Relaxed structures: amorphous SiO2/HfO2 with an oxide layer of 50% Po and 50% Y

Each slab has the added oxide between SiO2 below and HfO2 above. Learned potentials melted, quenched and relaxed it. DFT then relaxed only its middle, for up to 12 steps.

A slab (Hf24O110Po4Si24Y4), relaxed in r2SCAN:
166
Lattice="10.5 0 0 0 10.5 0 0 0 29" pbc="T T F"
O 3.696 0.195 5.039
O 1.957 2.213 5.077
O 0.95 10.071 5.126
O 6.264 9.827 5.239
O 7.103 7.134 5.412
O 8.821 9.131 5.422
Si 2.177 0.62 5.499
O 6.562 4.452 5.507
O 9.173 5.46 5.503
O 1.336 4.87 5.593
O 0.394 7.495 5.754
Si 5.102 0.3 5.895
Si 2.313 3.588 5.943
O 3.919 3.954 5.851
Si 7.601 5.665 5.949
Si 7.304 8.705 5.867
Si 10.387 9.056 5.91
O 5.554 1.892 6.015
Si 0.138 5.901 6.104
Si 5.445 3.518 6.309
O 2.238 0.575 7.107
O 4.855 10.169 7.38
O 2.057 3.175 7.49
O 6.982 8.707 7.48
O 10.259 9.547 7.452
O 7.612 5.646 7.572
O 0.058 5.784 7.718
O 5.776 3.847 7.899
Si 1.889 1.726 8.175
Si 5.565 8.991 8.245
O 4.657 7.613 8.285
O 0.335 1.472 8.571
Si 6.919 4.729 8.703
O 2.887 5.637 8.742
Si 10.296 10.442 8.781
Si 1.253 5.715 8.941
O 8.184 4.049 9.4
Si 4.332 6.373 9.411
O 5.825 5.622 9.514
O 1.101 9.806 9.543
O 2.708 1.823 9.564
O 5.99 9.65 9.637
O 8.999 10.017 9.634
O 1.078 7.187 9.669
O 0.51 4.502 9.828
Po 9.024 7.848 9.987
Si 9.436 4.428 10.393
Si 1.385 8.595 10.54
O 7.104 1.434 10.727
Si 6.043 0.204 10.857
O 3.975 6.65 10.921
O 4.539 0.734 10.993
O 9.253 5.892 11.02
O 7.386 7.802 11.027
Si 3.28 1.712 11.072
O 2.698 8.816 11.327
O 9.158 3.195 11.459
O 10.464 8.414 11.488
O 3.794 3.149 11.665
Si 7.634 2.505 11.847
O 6.436 3.599 12
O 2.146 1.104 12.119
O 6.408 9.877 12.191
Si 7.064 8.402 12.525
Po 1.082 5.93 12.737
Si 5.008 3.349 12.778
Y 3.957 7.776 12.807
O 9.964 0.088 13.042
O 8.043 1.888 13.25
O 5.996 7.514 13.242
O 8.449 8.69 13.279
Si 10.201 8.974 13.441
Si 2.165 0.112 13.457
O 5.118 1.914 13.517
Y 10.358 2.188 13.479
O 0.808 4.154 13.473
O 1.439 9.146 13.53
O 4.739 4.545 13.816
O 10.354 7.178 13.832
O 3.724 10.2 13.818
O 2.663 6.345 13.854
Y 8.156 0.142 14.643
Si 4.83 0.72 14.593
O 1.499 0.993 14.645
O 6.122 10.381 14.943
O 9.914 9.21 15.148
O 9.346 2.021 15.47
O 9.376 5.097 15.52
Po 3.838 4.881 15.666
O 4.147 1.368 15.878
Hf 9.866 7.088 15.956
O 4.68 6.627 16.079
Y 1.048 10.013 16.363
O 8.103 7.666 16.455
O 1.288 7.766 16.452
Po 8.642 3.584 16.584
O 5.238 3.767 16.627
Hf 4.592 2.112 17.68
O 10.325 3.578 17.709
O 10.447 0.742 17.82
O 2.688 0.763 17.926
O 6.347 1.204 17.928
O 2.827 3.33 17.913
O 2.925 5.99 18.03
O 9.995 6.227 17.987
O 10.021 8.679 18.035
O 6.544 6.074 18.122
Hf 4.764 7.172 18.062
Hf 1.214 2.238 18.435
Hf 8.033 7.574 18.428
Hf 1.319 7.482 18.48
O 3.261 8.541 18.467
O 6.106 8.668 18.481
O 8.179 3.863 19.077
O 4.869 3.596 19.407
Hf 3.028 4.686 19.539
Hf 9.954 4.858 19.508
Hf 9.936 10.15 19.521
Hf 6.631 10.477 19.471
Hf 6.495 4.772 19.613
Hf 2.885 10.16 19.601
O 8.204 9.088 19.727
O 1.193 9 19.833
O 1.173 3.681 19.86
O 4.683 0.66 19.953
O 8.323 1.01 20.039
O 1.224 6.165 20.033
O 4.69 6.188 19.967
O 1.249 1.007 20.076
O 8.301 6.225 20.061
O 2.993 5.029 21.681
O 6.495 5.028 21.678
O 9.99 5.027 21.68
O 2.985 10.278 21.681
O 6.49 10.278 21.681
O 9.989 10.278 21.682
O 2.994 2.305 21.881
O 6.496 2.307 21.878
O 9.993 2.306 21.88
O 2.993 7.557 21.876
O 6.492 7.556 21.873
O 9.993 7.556 21.876
Hf 1.242 1.194 22.167
Hf 4.745 1.196 22.166
Hf 8.243 1.193 22.168
Hf 1.243 6.445 22.163
Hf 4.742 6.444 22.161
Hf 8.242 6.444 22.16
Hf 2.994 3.78 23.268
Hf 6.496 3.783 23.266
Hf 9.993 3.78 23.268
Hf 2.991 9.031 23.266
Hf 6.491 9.028 23.265
Hf 9.991 9.03 23.266
O 1.244 5.075 23.636
O 4.745 5.076 23.635
O 8.243 5.079 23.639
O 1.24 10.325 23.64
O 4.739 10.327 23.638
O 8.241 10.327 23.642
O 1.242 2.634 23.695
O 4.746 2.636 23.692
O 8.244 2.637 23.692
O 1.242 7.885 23.688
O 4.742 7.884 23.689
O 8.24 7.886 23.685

A slab (Hf24O110Po4Si24Y4), relaxed in r2SCAN:
166
Lattice="10.5 0 0 0 10.5 0 0 0 29" pbc="T T F"
O 8.274 3.358 5.012
O 6.327 1.685 5.094
O 5.627 4.313 5.328
O 10.084 5.055 5.422
O 4.597 10.316 5.454
O 1.891 0.118 5.553
Si 6.782 3.162 5.584
O 0.167 2.249 5.727
Si 9.652 3.538 5.868
O 1.067 7.062 5.874
O 9.02 7.674 5.894
O 9.786 10.264 5.853
Si 5.993 0.391 6.021
O 7.184 9.766 5.956
O 3.271 8.268 6.093
O 3.303 5.57 6.169
Si 10.114 6.482 6.232
Si 3.222 9.884 6.174
Si 0.534 0.724 6.256
Si 8.67 9.215 6.384
Si 4.653 4.762 6.593
Si 2.508 6.942 6.586
O 6.888 3.154 7.212
O 4.352 3.371 7.43
O 5.704 0.952 7.545
O 9.363 3.619 7.452
O 5.41 5.811 7.559
O 3.261 10.345 7.726
O 9.987 6.098 7.824
O 0.81 0.624 7.886
Si 5.638 2.513 8.019
O 8.748 9.251 8.006
O 2.224 7.022 8.178
Si 9.175 4.836 8.49
O 6.569 7.898 8.504
Si 2.168 0.381 8.775
O 7.698 5.417 8.754
Si 6.348 6.304 8.759
Si 7.758 8.802 9.194
O 2.648 1.769 9.454
O 5.79 2.678 9.592
Si 1.967 6.773 9.764
O 9.691 4.278 9.908
O 1.639 5.189 9.952
O 2.025 9.809 9.979
O 7.176 10.037 10.062
O 5.66 6.17 10.208
O 8.639 7.938 10.244
O 0.662 7.465 10.438
O 3.256 7.067 10.652
Si 0.505 4.478 10.825
Si 2.531 2.173 11.005
O 5.147 8.731 10.978
Si 5.473 2.422 11.151
Si 4.781 7.151 11.195
Si 9.904 8.146 11.238
O 1.227 3.081 11.254
Si 6.205 9.88 11.382
O 5.465 0.836 11.49
O 3.913 2.82 11.491
O 10.411 9.711 11.461
Si 1.524 9.939 11.53
O 2.096 0.925 11.966
O 6.401 3.297 12.091
O 10.42 4.902 12.261
Po 8.197 4.262 12.627
O 9.48 7.521 12.642
O 5.082 6.737 12.698
O 2.12 8.985 12.673
O 9.048 2.428 12.787
O 6.938 9.512 12.772
Y 0.681 3.232 13.658
O 2.721 3.246 14.039
O 4.362 9.715 13.952
Po 8.029 0.712 14.084
Si 2.791 9.363 14.138
Y 4.095 1.517 14.231
O 6.281 1.522 14.272
Y 5.721 7.983 14.3
O 8.524 4.328 14.578
O 2.188 0.171 14.847
Po 9.801 7.634 14.768
O 2.773 7.927 14.913
O 10.083 9.588 14.903
O 0.839 4.902 15.102
O 7.814 7.962 15.188
O 0.583 2.572 15.859
O 8.401 1.082 16.028
Hf 2.478 3.932 16.021
O 3.952 2.439 16.092
O 5.607 6.943 16.197
Hf 9.755 4.254 16.328
Si 2.435 7.36 16.398
Y 0.405 0.457 16.582
O 3.09 5.877 16.593
O 9.117 6.145 16.637
O 0.858 7.549 16.623
Hf 7.431 7.183 17.2
O 3.151 8.233 17.579
O 8.667 3.302 17.718
O 5.874 0.433 17.783
O 2.6 3.413 17.946
Hf 7.616 1.532 17.99
O 0.344 4.739 17.96
O 9.03 8.364 17.972
O 1.934 0.105 18.1
O 5.896 2.917 18.093
O 6.085 8.383 18.115
Po 4.114 1.719 18.183
Hf 4.656 6.904 18.183
O 9.534 0.638 18.32
O 6.491 5.776 18.398
Hf 10.488 6.831 18.438
O 1.717 6.358 19.333
O 4.184 5.403 19.403
Hf 2.541 9.303 19.433
Hf 9.441 4.036 19.547
O 9.098 5.932 19.484
Hf 5.868 4.238 19.59
Hf 2.307 4.495 19.6
Hf 9.145 9.604 19.603
Hf 5.913 9.682 19.608
O 7.514 0.451 19.726
O 4.066 0.118 19.767
O 0.53 8.597 19.841
O 4.249 8.11 19.949
O 4.153 3.014 20.066
O 0.695 3.244 20.13
O 7.646 3.195 20.078
O 7.593 8.442 20.18
O 2.401 4.264 21.726
O 5.902 4.269 21.727
O 9.393 4.269 21.728
O 2.401 9.513 21.721
O 5.902 9.517 21.723
O 9.392 9.518 21.722
O 2.404 1.738 21.917
O 5.906 1.74 21.922
O 9.404 1.741 21.92
O 2.403 6.987 21.919
O 5.904 6.99 21.923
O 9.402 6.99 21.92
Hf 0.654 2.853 22.208
Hf 4.154 2.853 22.208
Hf 7.653 2.858 22.211
Hf 0.654 8.102 22.204
Hf 4.155 8.102 22.205
Hf 7.653 8.107 22.208
Hf 2.404 0.266 23.304
Hf 5.905 0.267 23.308
Hf 9.403 0.268 23.306
Hf 2.404 5.517 23.308
Hf 5.904 5.518 23.312
Hf 9.402 5.519 23.311
O 0.655 1.413 23.733
O 4.153 1.413 23.734
O 7.655 1.415 23.735
O 0.652 4.223 23.679
O 4.154 4.222 23.681
O 7.651 4.224 23.69
O 0.654 6.665 23.734
O 4.153 6.665 23.736
O 7.655 6.666 23.737
O 0.651 9.472 23.674
O 4.153 9.472 23.676
O 7.652 9.474 23.684

A slab (Hf24O110Po4Si24Y4), relaxed in r2SCAN:
166
Lattice="10.5 0 0 0 10.5 0 0 0 30" pbc="T T F"
O 10.432 10.447 5.292
O 2.629 0.649 5.393
O 0.204 5.222 5.39
O 7.85 9.579 5.415
O 2.8 4.302 5.51
O 0.784 2.546 5.57
O 5.471 4.987 5.622
O 8.093 5.905 5.581
O 9.876 7.841 5.744
O 6.049 7.687 5.774
O 5.212 10.276 5.789
Si 1.084 0.961 5.874
Si 1.238 4.073 5.971
Si 9.383 9.387 5.985
O 4.524 2.376 6.105
Si 6.55 6.152 6.088
Si 9.622 6.257 6.09
Si 4.257 4.004 6.205
Si 6.425 9.243 6.173
Si 4.026 0.804 6.261
O 1.032 0.646 7.461
O 1.184 4.244 7.583
O 9.28 9.691 7.59
O 6.723 6.075 7.683
O 9.85 6.064 7.709
O 3.598 0.367 7.795
O 4.113 4.438 7.762
O 6.734 9.429 7.775
Si 8.024 10.09 8.539
Si 2.177 0.593 8.584
O 7.815 1.216 8.629
Si 0.467 5.274 8.603
O 5.628 2.714 8.909
Si 4.737 4.054 9.176
Si 6.671 6.292 9.304
O 2.071 1.91 9.507
O 1.214 6.378 9.524
Si 6.927 2.079 9.613
O 2.142 9.83 9.612
O 10.182 4.311 9.652
O 5.643 5.16 9.86
O 8.096 5.879 9.996
O 6.124 7.622 9.952
O 8.199 9.605 10.03
O 7.877 3.223 10.146
O 3.515 3.927 10.222
Si 8.788 4.51 10.452
Si 2.813 2.589 10.756
O 6.41 1.165 10.898
Si 1.109 6.798 11.1
Si 2.73 9.391 11.076
Y 6.469 9.264 11.212
O 4.296 9.441 11.341
O 3.934 1.647 11.404
O 2.336 7.814 11.352
O 10.212 7.457 11.64
O 1.751 2.994 11.897
O 9.087 4.313 12.024
O 1.308 5.503 12.007
Si 5.386 1.752 12.091
O 1.872 10.285 12.139
O 5.818 3.276 12.421
Po 9.768 2.403 12.508
Po 4.821 6.614 12.806
Si 1.703 4.281 12.967
O 6.119 8.139 13.129
Si 9.661 7.579 13.17
O 5.733 0.999 13.467
O 8.529 6.471 13.514
O 9.07 9.063 13.539
Si 1.782 0.201 13.703
O 3.022 4.676 13.748
O 0.342 0.956 13.837
O 0.407 3.641 13.812
O 8.412 2.186 13.936
O 6.107 5.391 13.903
O 2.993 1.181 14.137
O 0.375 7.283 14.224
Hf 6.459 3.159 14.311
O 4.064 7.186 14.506
Si 7.548 5.87 14.65
O 2.001 9.303 14.569
Po 5.041 9.568 14.898
O 7.872 4.383 15.182
Si 1.255 8.08 15.338
O 4.851 3.286 15.474
O 6.912 10.221 15.464
Y 10.284 2.228 15.679
Po 8.75 9.199 15.69
O 7.279 6.98 15.776
Y 3.607 5.355 15.899
Hf 3.252 2.01 15.96
O 2.017 3.683 16.226
O 2.09 6.991 16.185
O 9.251 0.483 16.288
O 4.702 0.627 16.344
O 1.486 0.908 16.254
O 0.312 8.608 16.579
O 5.306 8.689 16.729
O 5.096 5.737 17.526
Hf 6.243 0.077 17.668
Hf 6.454 7.13 17.672
O 7.289 1.73 17.886
O 10.434 2.472 17.932
O 2.789 1.998 18.064
O 2.681 5.521 18.135
O 7.63 9.042 18.147
Hf 1.388 0.363 18.191
Hf 1.455 3.847 18.225
Hf 1.35 7.225 18.194
O 2.419 9.122 18.155
O 0.17 5.403 18.442
O 7.816 5.926 18.396
O 4.903 0.158 19.122
O 10.092 0.151 19.123
Hf 8.799 1.894 19.129
O 10.197 7.76 19.205
O 5.098 7.657 19.256
Hf 4.22 5.761 19.498
O 4.824 3.975 19.674
Hf 9.116 5.651 19.782
Hf 3.722 9.094 19.816
Hf 8.872 9.107 19.852
Y 3.959 2.107 19.953
O 8.847 3.649 19.979
O 2.482 7.313 19.976
O 2.297 0.3 20.107
O 2.05 3.601 20.081
O 7.763 0.402 20.245
O 8.032 7.385 20.552
O 5.24 9.298 21.447
O 0.156 5.705 21.58
O 5.301 6.014 21.569
O 0.161 9.027 21.681
O 0.283 1.927 21.786
O 5.534 2.111 21.834
O 2.799 5.615 21.836
O 2.722 9.077 21.776
O 2.739 1.959 21.922
Hf 1.61 0.273 22.146
Hf 6.726 0.272 22.069
Hf 1.899 3.823 22.063
O 7.994 5.316 22.126
Hf 1.692 7.277 22.082
Hf 6.935 7.142 22.253
O 7.97 9.167 22.297
O 8.045 1.683 22.721
Hf 6.846 3.62 23.212
Hf 4.209 9.05 23.191
Hf 9.573 5.501 23.31
Hf 4.329 5.751 23.345
Hf 9.631 8.842 23.347
Hf 4.261 1.864 23.443
Hf 9.806 2.164 23.442
O 3.485 3.828 23.514
O 5.504 0.087 23.639
O 0.57 3.827 23.589
O 5.557 7.58 23.627
O 0.379 7.253 23.651
O 3.066 7.368 23.68
O 2.954 0.21 23.752
O 10.477 0.238 23.795
O 8.439 7.193 23.77
O 6.017 5.106 24.131
O 8.656 3.773 24.151
O 5.787 2.554 24.451

A slab (Hf24O110Po4Si24Y4), relaxed in r2SCAN:
166
Lattice="10.5 0 0 0 10.5 0 0 0 29" pbc="T T F"
O 8.019 7.15 5.035
O 6.321 9.27 5.14
O 5.318 6.712 5.286
O 4.869 4.063 5.427
O 8.17 0.663 5.49
Si 6.573 7.713 5.613
O 5.598 1.404 5.662
O 0.346 6.641 5.682
O 3.066 2.214 5.84
Si 6.651 0.181 5.927
O 2.818 5.676 5.933
Si 4.449 5.534 6.027
O 0.367 1.914 6.078
Si 9.285 6.987 6.073
Si 4.62 2.615 6.16
O 8.524 3.012 6.259
Si 9.27 1.555 6.355
O 1.88 10.378 6.405
Si 1.857 1.486 6.637
Si 1.638 6.504 6.684
O 9.398 8.479 6.726
O 8.886 5.684 6.955
O 2.342 7.92 7.003
O 6.735 7.722 7.232
Si 8.494 4.187 7.372
O 6.513 10.289 7.525
O 4.791 5.529 7.622
Si 1.972 9.331 7.638
O 9.37 0.597 7.678
O 4.869 2.918 7.761
Si 9.541 9.507 7.981
O 7.057 4.287 8.072
O 2.27 1.735 8.225
O 1.124 5.967 8.15
Si 6.81 8.898 8.342
O 9.59 3.572 8.4
Si 5.484 4.293 8.417
O 0.569 9.319 8.475
O 3.149 9.835 8.63
O 8.313 9.008 8.958
O 5.599 8.747 9.389
Si 0.672 6.12 9.726
Si 2.233 2.18 9.817
Si 4.077 9.097 9.835
Si 9.918 3.582 9.943
O 5.485 4.524 9.965
O 0.877 2.96 10.104
O 3.509 3.052 10.349
O 9.976 5.166 10.254
O 0.264 7.557 10.348
O 2.024 5.559 10.392
O 3.476 7.695 10.413
O 8.852 2.744 10.825
O 2.124 1.016 11.007
O 9.823 9.981 11.139
O 4.208 10.075 11.116
Si 4.604 3.941 11.183
Si 2.992 6.43 11.307
Si 9.957 8.41 11.502
O 4.077 5.351 11.84
Si 3.36 0.574 12.071
O 8.692 7.658 12.169
O 5.786 3.653 12.268
Si 8.652 2.958 12.427
O 4.207 1.779 12.628
O 8.346 4.536 12.605
O 2.158 6.78 12.624
Y 0.358 0.436 12.709
O 10.259 2.829 12.948
O 0.388 8.67 12.909
Po 6.726 5.599 13.023
O 7.799 1.917 13.261
O 2.469 10.449 13.302
O 4.68 8.194 13.621
Y 5.737 2.278 14.095
Po 2.424 7.996 14.166
Y 9.2 8.024 14.29
Si 0.3 3.42 14.406
O 1.531 4.41 14.385
O 8.019 6.162 14.595
O 6.103 4.532 14.669
Si 5.477 9.057 14.699
O 5.045 0.119 14.839
O 7.113 8.918 14.789
O 0.886 1.976 15.029
O 9.984 10.233 15.026
O 9.487 3.739 15.318
O 0.643 7.478 15.338
O 3.228 6.42 15.393
O 3.856 2.712 15.616
Hf 2.888 4.433 15.902
Y 3.246 0.675 16.043
Hf 7.725 4.711 16.026
O 7.025 2.683 16.235
O 5.17 8.354 16.221
Po 9.877 1.294 16.282
O 2.634 8.974 16.546
O 9.049 7.648 16.73
Hf 7.127 8.357 16.843
O 6.971 6.342 17.163
Po 0.515 8.353 17.245
O 1.53 4.222 17.277
Hf 3.668 7.255 17.296
O 7.929 10.297 17.332
O 1.13 0.913 17.443
O 4.176 5.203 17.535
O 4.88 0.53 17.693
Hf 6.642 1.595 17.832
O 8.641 4.66 17.892
O 1.655 6.833 18.018
O 8.491 1.797 18.692
Hf 8.28 6.603 18.887
O 4.314 8.139 18.9
O 7.124 8.385 18.887
O 6.234 3.135 19.033
O 9.635 8.297 19.131
Hf 1.373 4.869 19.156
O 2.909 3.127 19.295
Hf 4.561 4.282 19.339
Hf 1.421 1.565 19.366
Hf 4.773 9.91 19.417
Hf 8.535 9.976 19.371
O 0.141 3.141 19.462
Hf 8.614 3.608 19.535
O 6.607 0.329 19.828
O 9.985 5.609 19.821
O 3.088 0.412 19.856
O 10.3 0.431 19.899
O 3.13 5.64 19.924
O 6.896 5.588 19.901
O 1.411 4.38 21.519
O 4.906 4.381 21.522
O 8.416 4.383 21.521
O 1.406 9.631 21.514
O 4.916 9.632 21.515
O 8.411 9.633 21.514
O 1.415 1.659 21.702
O 4.909 1.66 21.708
O 8.412 1.659 21.708
O 1.412 6.905 21.712
O 4.911 6.907 21.71
O 8.409 6.908 21.71
Hf 3.161 0.541 21.993
Hf 6.661 0.542 21.996
Hf 10.163 0.54 21.995
Hf 3.161 5.788 22.005
Hf 6.66 5.792 22.002
Hf 10.16 5.789 22.004
Hf 1.413 3.124 23.1
Hf 4.91 3.124 23.103
Hf 8.414 3.124 23.101
Hf 1.411 8.375 23.099
Hf 4.912 8.376 23.099
Hf 8.411 8.379 23.099
O 3.161 1.971 23.528
O 6.661 1.978 23.524
O 10.165 1.975 23.521
O 3.157 4.415 23.478
O 6.661 4.418 23.473
O 10.165 4.417 23.479
O 3.163 7.225 23.53
O 6.66 7.228 23.528
O 10.159 7.227 23.527
O 3.159 9.665 23.461
O 6.663 9.671 23.471
O 10.16 9.669 23.47

A slab (Hf24O110Po4Si24Y4), relaxed in r2SCAN:
166
Lattice="10.5 0 0 0 10.5 0 0 0 30" pbc="T T F"
O 5.676 0.878 5.411
O 5.989 3.707 5.543
O 4.788 8.552 5.627
O 7.83 5.786 5.819
O 5.156 6.067 6.173
Si 5.198 10.013 6.23
Si 5.959 2.256 6.293
Si 6.423 5.077 6.319
O -0.001 6.681 6.266
O 2.629 6.923 6.305
Si 4.192 7.309 6.533
O 2.158 2.069 6.687
O 1.403 4.589 6.683
Si 8.938 6.659 6.673
O 8.448 8.192 6.666
O 8.978 0.225 6.901
O 7.445 2.252 6.916
O 3.774 10.405 6.899
Si 1.363 6.176 7.006
O 10.113 2.678 7.209
O 6.44 9.789 7.251
O 4.737 2.256 7.393
Si 1.163 3.161 7.369
Si 3.377 1.341 7.483
Si 8.837 1.728 7.514
Si 8.029 9.513 7.459
O 6.666 4.734 7.913
O 4.245 7.67 8.131
O 8.926 6.031 8.184
O 1.363 6.406 8.634
O 6.693 7.176 8.754
O 1.645 3.34 8.925
Si 7.486 5.762 8.867
O 2.813 1.052 8.98
O 8.643 1.626 9.121
O 8.263 9.516 9.069
Si 5.213 7.354 9.371
Si 2.49 2.418 9.948
Si 8.416 0.294 10.003
Si 1.695 7.153 10.047
O 2.755 8.397 10.096
O 4.701 5.976 10.168
O 3.646 3.497 10.343
O 7.765 5.348 10.384
O 5.259 8.568 10.415
O 0.36 7.847 10.743
O 7.038 0.542 10.761
O 2.211 5.878 10.93
O 9.672 10.363 10.902
Si 3.66 5.015 11.05
Si 3.873 8.97 11.176
O 1.69 2.014 11.332
O 4.389 0.091 11.544
Si 0.081 9.209 11.582
Si 5.963 0.511 11.922
O 1.498 9.972 11.857
Si 7.932 5.62 11.974
Si 1.428 0.951 12.548
O 5.925 2.052 12.496
O 9.397 6.095 12.498
O 6.892 6.805 12.451
O 7.558 4.191 12.611
O 3.778 4.726 12.612
O 3.582 8.349 12.596
O 9.88 8.944 13.049
O 6.385 9.894 13.031
O 10.48 0.948 13.314
Po 0.785 5.583 13.424
Si 6.814 3.06 13.473
O 2.555 1.053 13.716
Po 7.319 8.143 13.957
Y 4.102 9.845 14.051
Si 9.984 10.152 14.237
Po 3.922 2.903 14.315
O 9.931 4.215 14.337
O 7.85 2.354 14.457
O 5.783 3.888 14.462
O 5.482 8.273 14.725
O 1.819 4.106 14.772
O 5.115 1.17 14.863
O 0.796 6.882 14.927
O 8.532 10.151 14.939
O 0.653 9.718 15.283
Si 0.451 3.486 15.44
O 0.476 1.914 15.719
O 7.041 6.491 15.807
Y 6.951 1.024 16.006
Y 8.106 4.56 15.951
O 3.107 9.589 15.995
O 3.223 2.381 16.243
O 3.513 6.931 16.321
Hf 1.847 7.942 16.312
Hf 1.848 0.638 16.431
Hf 5.413 7.428 16.58
O 10.264 4.089 16.762
O 7.049 3.034 16.863
O 6.331 9.229 17.132
O 1.177 9.83 17.917
O 1.188 7.255 18.065
O 2.114 1.564 18.254
Po 3.527 3.158 18.346
O 5.401 1.735 18.402
O 8.69 7.452 18.45
O 5.461 4.623 18.525
O 8.551 4.723 18.513
O 8.762 2.153 18.559
O 1.71 4.216 18.619
O 5.343 7.378 18.63
O 8.718 9.962 18.734
Hf 10.287 3.514 18.779
Hf 6.974 3.268 18.855
Hf 7.088 8.629 18.929
Hf 10.331 8.629 18.907
Y 1.672 5.993 19.941
Hf 1.828 0.673 20.07
Hf 8.834 0.903 20.113
O 0.174 1.958 20.131
Hf 5.433 5.911 20.066
Hf 8.721 6.092 20.091
Hf 5.189 0.852 20.203
O 3.489 2.123 20.267
O 7.012 1.938 20.435
O 7.069 7.218 20.445
O 10.389 7.29 20.388
O 10.345 4.689 20.464
O 3.613 5.157 20.508
O 6.745 9.923 20.455
O 0.128 9.954 20.528
O 3.533 10.037 20.501
O 7.032 4.663 20.585
O 1.763 0.653 22.231
O 5.263 0.657 22.232
O 8.755 0.658 22.233
O 1.764 5.903 22.231
O 5.261 5.906 22.23
O 8.755 5.907 22.231
O 1.768 3.377 22.423
O 5.268 3.38 22.428
O 8.767 3.381 22.428
O 1.768 8.628 22.424
O 5.268 8.63 22.429
O 8.766 8.632 22.428
Hf 0.017 4.494 22.715
Hf 3.517 4.495 22.715
Hf 7.016 4.497 22.718
Hf 0.018 9.744 22.715
Hf 3.518 9.744 22.716
Hf 7.016 9.747 22.72
Hf 1.768 1.908 23.815
Hf 5.267 1.909 23.818
Hf 8.766 1.911 23.817
Hf 1.768 7.157 23.813
Hf 5.268 7.157 23.817
Hf 8.766 7.16 23.816
O 0.014 0.615 24.185
O 3.518 0.614 24.188
O 7.012 0.618 24.192
O 0.02 3.056 24.241
O 3.515 3.056 24.242
O 7.018 3.059 24.244
O 0.014 5.864 24.183
O 3.517 5.863 24.186
O 7.012 5.867 24.19
O 0.02 8.305 24.241
O 3.517 8.305 24.242
O 7.019 8.308 24.244
